Relaxed structures: β-In0.5Ga1.5O3/β-Ga2O3 on β-In0.25Ga1.75O3(010)

Each layer is strained to the substrate's lattice, and an alloy is one ordered cell. In a superlattice, the layers' middles were held while the interfaces relaxed.

A superlattice of the two layers (49 Ga, 7 In and 84 O atoms), relaxed in r2SCAN:
140
Lattice="5.861 0 0 -2.866 12.1013 0 0 0 21.6336" pbc="T T T"
Ga 3.01 4.092 0.009
In -0.041 7.982 0.002
O 4.36 0.074 1.48
Ga 1.397 1.894 1.477
O 1.611 3.917 1.492
O 4.232 4.065 1.513
Ga 0.011 4.898 1.502
Ga 2.952 7.098 1.518
Ga 1.636 10.236 1.485
O -1.342 12.062 1.487
O -1.341 8.033 1.636
O 1.431 8.186 1.584
Ga 4.411 1.095 3.008
O 0.179 1.967 3.001
O 2.816 2.096 3.016
Ga 3.023 4.112 3.028
O 0.078 5.989 2.992
O 2.885 6.06 3.029
Ga -0.027 7.97 3.048
O 0.188 10.008 3.008
O 2.822 10.18 3.012
Ga -1.396 11.014 3.005
O 4.343 0.043 4.523
Ga 1.399 1.914 4.523
O 1.612 3.946 4.523
O 4.256 4.085 4.523
Ga 0.023 4.955 4.523
Ga 2.972 7.146 4.523
O -1.261 8.016 4.523
O 1.383 8.155 4.523
Ga 1.596 10.187 4.523
O -1.348 12.058 4.523
Ga 4.405 1.095 6.03
O 0.172 1.966 6.03
O 2.816 2.105 6.03
Ga 3.029 4.136 6.03
O 0.085 6.008 6.03
O 2.91 6.093 6.03
Ga -0.034 7.965 6.03
O 0.18 9.996 6.03
O 2.823 10.136 6.03
Ga -1.41 11.006 6.03
O 4.344 0.052 7.545
Ga 1.396 1.895 7.547
O 1.609 3.943 7.534
O 4.263 4.089 7.519
Ga 0.026 4.967 7.548
Ga 2.971 7.132 7.548
O -1.266 8.012 7.52
O 1.388 8.158 7.534
Ga 1.601 10.206 7.548
O -1.347 12.049 7.545
O 2.81 2.082 9.046
Ga 3.021 4.103 9.003
Ga -0.023 7.998 9.003
O 0.188 10.019 9.046
Ga 4.4 1.09 9.068
O 0.179 1.928 9.064
O 0.097 6.026 9.062
O 2.9 6.074 9.063
O 2.818 10.174 9.065
Ga -1.402 11.011 9.068
O 4.304 4.034 10.438
O -1.306 8.066 10.439
O 1.574 3.888 10.491
Ga 0.029 4.925 10.54
Ga 2.968 7.176 10.54
O 1.424 8.211 10.491
O 4.359 0.064 10.598
Ga 1.365 1.864 10.603
Ga 1.633 10.239 10.603
O -1.357 12.037 10.598
O 2.758 1.963 12.139
In 3.021 4.128 12.096
In -0.023 7.973 12.096
O 0.24 10.138 12.139
Ga 4.388 1.048 12.158
O 0.157 1.917 12.153
O 0.083 5.84 12.151
O 2.914 6.26 12.151
O 2.841 10.184 12.152
Ga -1.39 11.054 12.158
O 4.37 0.076 13.724
Ga 1.33 1.832 13.729
O 1.542 3.831 13.709
O 4.341 3.967 13.707
Ga 0.03 4.883 13.73
Ga 2.967 7.216 13.73
O -1.345 8.134 13.706
O 1.455 8.27 13.711
Ga 1.666 10.269 13.727
O -1.374 12.025 13.724
Ga 4.378 1.039 15.302
O 0.157 1.88 15.302
O 2.744 1.935 15.302
In 3 4.091 15.302
O 0.096 5.867 15.302
O 2.899 6.234 15.302
In -0.005 8.01 15.302
O 0.251 10.167 15.302
O 2.838 10.221 15.302
Ga -1.383 11.062 15.302
O 4.37 0.085 16.885
Ga 1.321 1.815 16.885
O 1.527 3.826 16.885
O 4.348 3.974 16.885
Ga 0.028 4.9 16.885
Ga 2.967 7.202 16.885
O -1.353 8.127 16.885
O 1.468 8.275 16.885
Ga 1.674 10.287 16.885
O -1.375 12.016 16.885
O 2.875 6.217 18.443
Ga 4.391 1.046 18.459
O 0.156 1.923 18.466
O 2.753 1.946 18.464
In 3.015 4.096 18.499
O 0.058 5.827 18.484
In -0.013 7.979 18.478
O 0.25 10.15 18.468
O 2.842 10.223 18.456
Ga -1.376 11.057 18.461
O 4.373 0.084 20.031
Ga 1.362 1.861 20.027
Ga 2.946 7.135 20.049
O -1.387 8.097 20.046
O 1.462 8.241 20.047
Ga 1.667 10.264 20.021
O -1.357 12.049 20.021
O 1.578 3.861 20.123
Ga 0.011 4.849 20.067
O 4.268 4.002 20.181
Ga 4.4 1.094 21.576
O 0.183 1.926 21.578
O 2.805 2.073 21.599
O 0.083 5.876 21.58
O 2.897 6.093 21.583
O 0.239 10.137 21.586
O 2.848 10.186 21.58
Ga -1.389 11.064 21.575
